Relaxed structures: amorphous La60Ti29Si11 oxide

A learned potential made each cell by melting and quenching, and DFT then relaxed it at 0 K.

A cell of the glass, with its volume free (La22O63Si4Ti11), relaxed in r2SCAN+rVV10:
100
Lattice="11.327 0 0 0 11.327 0 0 0 11.327" pbc="T T T"
O 9.944 10.787 0.112
Ti 3.28 10.802 0.501
O 5.087 10.641 0.574
O 1.203 11.096 0.589
O 1.255 3.338 0.723
La 6.913 4.814 0.676
La 3.329 4.384 0.753
O 3.68 1.811 0.893
La 8.925 1.477 1.009
O 4.972 6.259 1.19
La 8.917 8.866 1.324
O 10.11 3.616 1.501
O 10.982 6.287 1.521
La 1.278 7.788 1.756
O 10.882 1.327 2.299
Ti 0.376 2.916 2.287
O 7.805 6.481 2.346
O 3.677 8.271 2.261
O 8.171 10.927 2.374
O 7.364 3.33 2.536
O 3.076 11.081 2.532
Si 4.25 6.796 2.565
O 6.385 8.709 2.582
Ti 3.673 1.646 2.67
O 10.919 9.218 2.66
O 2.956 5.815 2.785
O 4.614 3.353 2.972
O 1.992 2.124 3.132
La 9.536 5.122 3.098
La 0.795 11.223 3.512
O 5.238 0.982 3.662
Ti 7.093 7.433 3.711
La 4.758 9.892 3.683
Ti 6.25 2.613 3.799
O 8.636 8.69 3.836
O 0.233 3.991 3.853
O 5.186 6.69 3.898
Ti 8.218 10.623 4.136
O 1.248 8.38 4.256
O 7.851 1.344 4.514
Ti 10.505 8.534 4.504
O 10.264 6.753 4.62
O 9.942 10.61 4.804
La 3.785 4.717 4.962
O 11.006 1.683 5.147
O 8.714 3.982 5.082
O 6.699 10.143 5.171
Ti 9.279 2.3 5.424
O 5.752 3.218 5.444
O 7.36 6.905 5.482
Ti 0.701 3.527 5.62
O 2.433 2.633 5.813
Ti 1.857 8.839 5.902
O 3.746 8.923 5.867
O 1.578 10.604 5.869
O 1.594 5.08 6.044
O 10.919 8.739 6.324
La 6.239 0.825 6.569
La 9.395 5.792 6.593
O 10.615 3.61 6.762
O 8.808 1.386 6.947
O 4.397 5.859 6.932
La 5.751 7.972 6.996
La 10.875 11.279 7.018
O 3.941 0.842 7.177
Si 2.791 1.994 7.284
O 1.703 8.238 7.73
O 1.424 1.311 7.876
La 2.196 5.971 8.234
O 3.166 3.226 8.319
O 8.389 7.375 8.306
O 6.273 10.331 8.261
O 6.327 2.242 8.407
La 5.426 4.332 8.407
O 7.938 4.848 8.387
O 9.258 10.143 8.37
La 3.117 10.094 8.493
O 11.121 6.025 8.58
La 10.716 8.274 8.746
La 8.706 2.625 8.947
O 4.429 8.264 8.87
Si 7.888 6.229 9.339
Ti 7.755 10.25 9.362
O 0.532 10.598 9.448
O 6.319 6.305 9.765
O 3.369 0.375 10.129
O 7.757 0.529 10.183
La 1.361 1.718 10.214
O 10.583 2.547 10.207
La 5.565 1.445 10.53
O 2.037 5.598 10.548
O 5.055 3.821 10.694
O 8.758 5.999 10.693
O 7.521 8.976 10.672
La 11.027 4.997 10.924
O 7.628 2.947 11.015
Si 0.092 10.289 11.015
La 5.22 8.298 11.083
O 11.3 8.65 11.147
O 2.961 9.202 11.103

A cell of the glass, with its volume free (La22O63Si4Ti11), relaxed in r2SCAN+rVV10:
100
Lattice="11.3147 0 0 0 11.3147 0 0 0 11.3147" pbc="T T T"
O 2.068 5.343 0.07
O 0.948 8.189 0.143
La 6.725 7.385 0.217
O 7.779 0.717 0.333
O 2.161 10.648 0.423
La 4.071 3.849 0.593
O 3.82 8.406 0.624
Ti 0.864 6.422 0.852
La 7.683 2.849 1.34
Ti 2.186 9.025 1.287
O 6.658 9.672 1.298
O 4.509 0.958 1.411
O 9.741 10.543 1.389
O 9.237 7.962 1.508
O 1.705 2.753 1.554
La 0.401 0.637 1.809
Ti 7.879 10.851 1.853
O 11.068 5.434 1.952
O 10.12 2.407 2.205
O 6.297 6.324 2.186
O 1.872 7.159 2.249
O 0.532 9.494 2.624
O 5.504 3.176 2.749
O 6.916 0.744 2.83
Ti 10.002 9.003 2.794
La 8.644 6.071 2.875
La 4.201 6.96 2.935
Si 2.12 3.246 3.039
O 2.849 4.679 2.956
O 3.126 9.523 3.013
Ti 4.924 1.516 3.061
O 8.219 3.777 3.398
O 3.075 2.044 3.641
O 8.652 10.075 3.625
Ti 10.023 3.221 3.89
O 0.812 3.238 4.046
O 9.965 7.67 4.07
La 0.812 5.95 4.243
Ti 1.841 9.694 4.26
O 5.274 8.249 4.528
O 0.75 11.246 4.504
O 10.046 4.939 4.701
La 6.438 10.237 4.774
O 5.258 0.969 4.856
La 6.419 3.935 4.927
O 4.562 5.727 4.979
O 1.397 8.141 4.968
O 7.234 6.093 5.053
O 9.715 2.108 5.235
La 1.886 1.549 5.757
Ti 5.748 7.104 5.904
La 9.904 11.021 5.864
O 2.729 10.2 6.034
O 2.049 4.968 6.127
O 4.299 3.287 6.355
La 9.097 6.808 6.391
O 7.082 8.222 6.47
O 7.713 11.25 6.531
Ti 3.887 4.982 6.56
O -0.001 6.324 6.759
O 9.865 8.934 6.911
O 7.323 3.183 6.974
O 4.049 7.959 7.02
O 5.228 10.327 7.021
La 5.748 1.349 7.25
Si 3.803 9.583 7.168
O 0.029 1.038 7.25
La 0.872 8.554 7.346
O 5.493 5.762 7.365
La 9.647 2.886 7.57
O 2.951 1.431 7.815
Ti 1.175 5.35 7.804
La 7.312 9.509 8.336
O 3.111 4.864 8.391
O 0.409 3.847 8.528
O 9.022 5.215 8.587
O 3.102 9.767 8.642
Ti 3.281 3.001 8.713
O 1.559 6.878 8.721
O 4.986 2.787 9.023
O 0.249 9.793 9.116
La 6.655 4.397 9.237
O 6.445 0.302 9.434
La 1.371 0.357 9.369
O 8.407 2.225 9.538
La 3.708 7.24 9.559
O 8.889 10.83 9.58
O 8.623 7.546 9.751
O 5.718 8.734 9.884
Si 7.929 0.747 10.018
Si 9.251 6.017 10.016
O 2.533 2.668 10.296
O 5.153 5.818 10.597
O 10.757 6.057 10.582
La 10.213 9.151 10.722
O 0.018 1.323 10.96
La 0.323 3.568 11.088
O 8.25 5.317 11.13
La 4.78 10.584 11.16
O 6.117 3.35 11.261

A cell of the glass, with its volume free (La22O61Si4Ti10), relaxed in r2SCAN+rVV10:
97
Lattice="11.1966 0 0 0 11.1966 0 0 0 11.1966" pbc="T T T"
O 0.211 6.35 0.134
O 0.935 10.061 0.335
La 10.541 0.773 0.437
O 8.869 4.487 0.666
La 4.399 1.858 0.914
Ti 7.268 5.232 0.877
O 8.008 7.228 0.973
O 8.7 10.054 0.997
O 6.359 3.52 1.071
La 0.099 4.383 1.246
O 3.607 10.444 1.23
O 6.599 0.821 1.391
Si 3.44 4.855 1.351
O 4.799 5.777 1.433
La 10.644 8.437 1.416
Ti 7.334 8.898 1.487
O 1.767 1.4 1.562
Ti 7.643 2.222 1.593
O 2.15 5.773 1.685
La 3.748 7.898 1.852
Ti 1.907 10.839 1.887
O 9.454 1.771 2.38
O 3.544 3.695 2.458
O 10.548 6.245 2.615
O 5.908 9 2.706
O 11.108 10.691 2.701
O 7.354 5.462 2.803
O 1.434 8.132 2.833
Ti 8.847 6.481 3.195
O 8.686 8.304 3.208
O 4.477 1.519 3.283
O 7.09 2.588 3.429
Ti 1.509 6.286 3.641
O 2.423 10.796 3.682
Ti 10.063 0.651 3.77
O 0.912 4.44 3.757
La 5.448 4.44 3.787
O 3.361 6.472 3.914
La 2.449 2.265 4.083
La 4.889 10.749 4.087
O 0.188 1.536 4.584
La 0.752 9.442 4.915
O 9.525 10.488 4.907
Si 7.255 2.097 4.953
O 9.104 6.279 4.953
O 8.853 1.834 5.147
O 1.016 6.99 5.266
O 6.483 0.778 5.487
La 10.439 3.548 5.47
O 3.677 3.95 5.48
O 6.065 6.044 5.46
La 8.161 8.517 5.544
O 6.662 3.371 5.784
La 4.127 7.297 5.945
O 5.865 9.092 5.907
O 2.965 9.396 6.031
O 3.319 1.202 6.187
Ti 7.156 5.202 6.758
O 1.023 4.124 6.946
O 10.245 8.726 6.89
O 0.913 10.958 6.854
Ti 2.826 4.376 6.992
O 8.886 4.468 6.975
La 10.557 6.438 6.972
Ti 2.785 10.929 7.032
La 9.235 0.359 7.151
O 7.873 6.891 7.34
Si 5.855 9.492 7.493
O 10.376 2.3 7.615
O 3.299 6.009 7.62
La 5.396 2.061 7.655
O 4.807 10.714 7.735
O 7.388 9.828 7.978
O 6.16 4.563 8.095
O 3.33 3.27 8.325
O 7.589 1.646 8.366
O 5.3 8.227 8.38
La 1.161 2.146 8.673
O 0.733 7.165 8.801
La 0.422 9.568 8.904
O 2.395 11.061 8.919
La 8.915 3.473 9.263
O 9.731 5.802 9.264
O 10.11 0.002 9.4
La 7.724 7.618 9.551
La 4.406 5.786 9.704
Si 10.826 6.786 9.931
O 5.172 0.936 10.083
La 4.101 9.857 10.1
O 10.025 8.216 10.202
La 7.353 0.113 10.273
O 6.68 5.746 10.405
O 11.171 2.867 10.491
O 3.618 7.719 10.793
O 8.497 1.915 11.108
O 3.347 4.121 11.105
O 6.397 9.179 11.069

A cell of the glass, with its volume free (La22O63Si4Ti11), relaxed in r2SCAN+rVV10:
100
Lattice="11.3257 0 0 0 11.3257 0 0 0 11.3257" pbc="T T T"
O 8.308 8.94 0.267
O 8.649 0.137 0.635
Ti 4.005 1.63 0.807
Ti 10.315 5.227 1.019
La 7.1 6.974 1.115
O 11.125 0.707 1.335
La 8.348 2.399 1.343
La 1.464 10.229 1.403
La 3.27 6.758 1.603
O 6.367 10.323 1.59
O 5.517 2.17 1.735
O 6.596 4.695 1.698
O 2.584 1.053 1.768
O 0.659 6.103 1.914
Ti 8.129 10.069 1.919
O 10.183 3.702 2.174
O 9.233 6.282 2.156
O 10.253 9.271 2.456
O 3.914 4.512 2.636
La 0.835 2.442 2.75
O 2.972 8.952 2.658
Ti 5.574 3.689 2.838
O 5.279 7.336 2.834
O 7.755 8.423 2.91
O 7.56 2.924 3.387
Ti 9.51 7.924 3.358
La 4.999 9.834 3.436
O 8.33 11.269 3.39
Si 0.694 6.035 3.532
O 1.13 10.433 3.834
O 0.942 4.516 4.038
O 1.985 6.89 4.093
O 10.701 6.587 4.3
La 9.239 4.299 4.419
O 10.693 1.975 4.484
Ti 5.985 7.005 4.514
Ti 1.995 8.926 4.524
O 5.306 3.445 4.67
La 10.29 10.933 4.705
O 2.378 2.354 4.782
O 4.877 0.416 4.867
La 7.037 1.351 4.974
La 3.172 4.651 4.97
O 7.476 6.027 5.044
O 9.346 8.711 4.984
O 6.176 8.627 5.294
O 3.491 9.32 5.357
O 4.765 6.199 5.504
Ti 3.605 1.424 5.748
O 0.854 8.747 5.967
O 7.811 3.016 6.299
O 10.457 4.559 6.292
La 0.565 2.783 6.541
O 8.36 0.169 6.669
La 8.142 7.716 6.741
O 2.529 0.509 6.889
La 6.103 4.541 6.869
La 0.205 6.527 6.881
O 4.214 2.606 6.997
O 1.926 5.002 7.142
O 10.907 0.891 7.274
La 4.876 9.223 7.433
O 9.89 9.411 7.637
La 0.813 10.338 7.74
O 6.081 7.025 7.77
Si 8.662 10.465 7.876
O 7.39 9.48 8.127
O 9.492 6.65 8.343
La 8.739 2.186 8.354
O 5.331 11.267 8.351
O 7.701 4.259 8.73
O 4.908 4.831 8.888
O 0.934 7.953 8.921
La 3.596 1.118 8.974
O 10.41 4.074 9.005
O 3.472 7.262 8.979
O 2.803 9.821 9.004
O 1.378 2.774 9.112
La 2.747 4.872 9.338
O 8.945 11.181 9.322
Ti 8.937 5.326 9.599
Ti 5.48 6.92 9.55
Si 2.393 8.34 9.615
Si 0.092 3.248 10.007
La 9.959 8.412 10.042
O 5.556 8.616 10.009
O 7.281 6.313 10.179
O 7.134 1.925 10.315
O 10.434 1.975 10.359
La 6.612 10.764 10.421
O 0.072 10.311 10.57
La 6.106 3.951 10.697
O 3.798 2.883 10.796
O 10.193 6.346 10.851
O 4.335 0.231 11.113
Ti 10.282 0.309 11.112
O 4.751 6.157 11.239
O 2.284 8.269 11.237
O 0.55 4.114 11.29
O 8.847 4.337 11.31

A cell of the glass, with its volume free (La22O61Si4Ti10), relaxed in r2SCAN+rVV10:
97
Lattice="11.0969 0 0 0 11.0969 0 0 0 11.0969" pbc="T T T"
La 0.504 3.568 0.347
O 7.416 6.026 0.285
O 9.992 5.628 0.411
O 2.736 10.239 0.402
Si 8.53 4.881 0.589
O 8.896 0.264 0.914
O 5.597 11.048 0.942
O 4.924 8.438 1.094
La 3.722 1.541 1.195
La 7.308 2.097 1.369
O 1.145 1.297 1.514
La 3.82 6.069 1.534
O 1.647 5.342 1.654
O 7.406 9.333 1.737
La 0.205 7.233 1.778
Si 2.337 9.586 1.873
O 2.518 7.979 1.956
O 0.7 9.725 2.017
O 8.314 4.358 2.123
Ti 5.696 9.673 2.244
O 5.262 2.886 2.33
O 3.357 10.414 2.844
O 0.502 3.275 2.882
La 7.679 6.763 2.94
O 9.556 8.058 2.978
Si 1.02 1.729 3.081
O 5.532 5.583 3.143
La 9.384 10.394 3.298
O 8.321 1.572 3.432
O 10.648 5.612 3.428
O 2.528 1.637 3.705
Ti 1.381 4.966 3.696
O 5.888 8.191 3.716
O 3.199 4.48 3.768
O 5.73 10.876 3.834
Ti 5.34 3.932 3.916
O 11.032 1.057 4.062
La 9.491 3.699 4.18
O 1.686 6.704 4.314
Ti 3.787 0.318 4.569
O 7.006 3.617 4.652
O 4.771 1.896 4.937
O 8.4 6.119 5.031
La 3.936 6.853 4.954
O 10.735 9.51 4.972
Ti 6.106 9.341 5.112
O 4.15 9.587 5.234
O 7.813 10.014 5.228
La 10.568 7.3 5.342
O 0.889 4.21 5.407
La 7.085 1.322 5.503
O 4.877 4.711 5.667
La 3.062 3.14 6.058
O 2.785 0.491 6.164
La 0.24 0.074 6.251
O 9.435 3.85 6.731
La 7.043 4.987 6.71
O 6.095 8.502 6.715
O 9.141 0.547 7.104
O 3.875 7.067 7.125
Ti 0.077 4.161 7.245
O 5.95 0.075 7.32
O 0.69 2.332 7.297
O 0.246 6.055 7.36
O 1.669 8.627 7.357
La 3.931 9.584 7.501
O 6.977 2.514 7.748
O 10.162 8.647 7.715
La 7.942 9.672 7.821
O 4.278 2.305 8.107
O 2.655 4.203 8.23
O 7.793 6.748 8.282
Si 0.51 8.949 8.428
O 5.587 4.813 8.606
La 2.402 6.464 8.64
Ti 5.855 1.389 8.705
La 9.183 2.222 8.757
O 0.705 10.534 8.779
La 2.118 1.51 8.935
O 10.783 4.25 9.105
La 9.806 6.531 9.189
Ti 4.319 3.826 9.429
O 4.229 0.021 9.494
O 3.862 8.334 9.638
O 7.414 0.592 9.74
La 5.946 6.864 9.685
O 0.595 8.023 9.792
O 6.325 9.272 9.982
O 11.093 1.681 10.146
O 9.031 9.333 10.251
O 5.396 2.562 10.378
O 3.945 5.475 10.449
Ti 4.495 9.683 10.647
O 2.682 2.897 10.71
O 8.524 3.514 10.813
Ti 7.701 10.209 11.038
La 11.012 10.731 11.095

A cell of the glass, with its volume free (La22O63Si4Ti11), relaxed in r2SCAN+rVV10:
100
Lattice="11.428 0 0 0 11.428 0 0 0 11.428" pbc="T T T"
Si 7.264 0.812 0.037
La 4.266 7.509 0.045
O 2.494 5.892 0.114
O 8.41 2.045 0.23
O 7.503 5.855 0.322
O 0.126 7.196 0.396
Ti 10.28 1.945 0.795
O 3.455 1.104 0.937
La 10.637 9.367 0.989
Si 1.453 6.657 1.131
O 6.193 8.485 1.107
O 5.184 3.684 1.151
Ti 7.674 7.541 1.228
Ti 3.255 10.797 1.324
La 2.846 3.765 1.414
O 6.76 0.348 1.493
O 10.509 0.351 1.545
O 0.573 2.702 1.681
O 2.34 7.87 1.79
O 1.563 10.421 1.991
La 7.703 4.312 2.164
O 1.144 5.457 2.234
O 9.838 5.514 2.183
O 8.738 8.681 2.322
O 9.625 2.869 2.47
Ti 11.061 4.149 2.565
O 4.368 10.594 2.669
La 5.173 1.632 2.904
O 7.164 6.576 2.934
La 6.715 9.919 3.136
O 2.86 2.251 3.334
La 0.716 1.039 3.393
O 0.118 7.911 3.49
Ti 1.52 9.024 3.453
O 6.465 3.318 3.713
O 3.45 4.768 3.957
La 9.267 6.924 4.133
O 0.272 3.941 4.232
O 6.634 0.44 4.524
O 0.75 10.36 4.475
O 2.622 8.168 4.595
O 8.427 4.747 4.803
La 1.614 6.065 4.825
Ti 3.01 3.222 4.931
La 5.666 5.57 4.915
O 10.367 1.285 5.039
La 8.229 2.373 5.037
O 8.395 9.215 4.995
O 5.785 8.994 5.375
O 4.629 2.694 5.474
O 1.777 1.69 5.604
La 10.388 10.557 5.912
O 3.42 10.819 5.85
Si 7.253 8.654 6.038
O 10.672 6.036 6.112
O 7.457 7.055 6.118
O 2.218 4.237 6.319
O 4.117 6.394 6.533
La 0.102 3.109 6.583
La 5.623 11.193 6.618
Ti 2.412 0.486 6.824
O 6.282 4.365 6.817
La 3.388 8.523 6.786
O 9.278 3.008 7.108
Ti 5.314 2.892 7.239
O 10.431 8.684 7.216
La 8.465 5.194 7.297
O 1.523 7.043 7.277
O 6.722 1.73 7.39
O 7.321 9.517 7.418
O 1.065 10.775 7.443
Ti 11.128 7.091 7.508
O 3.92 1.341 7.571
O 9.982 0.03 8.139
O 1.064 1.775 8.454
La 2.973 5.428 8.54
O 4.188 10.303 8.545
O 4.559 3.497 8.802
O 0.439 4.44 8.751
O 9.811 6.718 8.76
La 8.63 1.866 9.049
Ti 0.194 11.395 9.122
La 8.928 9.309 9.212
O 8.219 4.205 9.448
O 2.877 8.259 9.48
Si 3.169 9.826 9.716
Ti 0.616 3.05 9.897
O 4.815 6.062 9.875
O 2.052 11.006 9.921
La 3.801 1.427 9.955
O 10.973 10.008 10.148
O 10.906 1.397 10.355
O 6.167 1.601 10.509
O 2.3 3.184 10.549
La 6.123 4.285 10.482
O 7.999 11.161 10.486
La 9.803 5.746 10.844
O 10.786 3.701 11.213
O 8.901 8.082 11.236
O 3.94 9.924 11.197
